Relaxed structures: Im-3m Li(100) on Fm-3m Th(100)

1 cell of Li(100) on 1 of Th(100), with [010] along [011]; the film is strained by +2.2% and +2.2% in the plane and −3.1% along its normal. The learned potential PET-MAD placed the film on the substrate, for up to three pairs of terminations. DFT then relaxed up to 6 Å on each side of the interface, with the rest of the substrate held and the rest of the film rigid, and the same atoms of each slab alone.

The interface (Li7Th5), relaxed in r2SCAN+rVV10:
12
Lattice="3.551 0 0 0 3.551 0 0 0 34.56" pbc="T T F"
Th 0.003 0.007 6.63
Th 1.776 1.78 8.948
Th 0 0 11.299
Th 1.776 1.778 13.748
Th 0 0.003 16.188
Li 1.775 1.78 18.383
Li 3.55 0.006 19.754
Li 1.773 1.782 21.424
Li 3.548 0.007 23.019
Li 1.773 1.787 24.654
Li 3.55 0.019 26.26
Li 1.775 1.797 28.047

The slab of Fm-3m Th(100) alone (Th5), relaxed in r2SCAN+rVV10:
5
Lattice="3.551 0 0 0 3.551 0 0 0 22.4" pbc="T T F"
Th 0.003 0.007 6.519
Th 1.776 1.78 8.836
Th 0 0 11.187
Th 1.776 1.777 13.628
Th 0 0.001 16.013

The strained slab of Im-3m Li(100) alone (Li7), relaxed in r2SCAN+rVV10:
7
Lattice="3.551 0 0 0 3.551 0 0 0 24" pbc="T T F"
Li 1.772 1.789 6.869
Li 3.547 0.012 8.684
Li 1.771 1.784 10.379
Li 3.545 0.005 11.999
Li 1.77 1.784 13.634
Li 3.547 0.017 15.24
Li 1.772 1.794 17.027
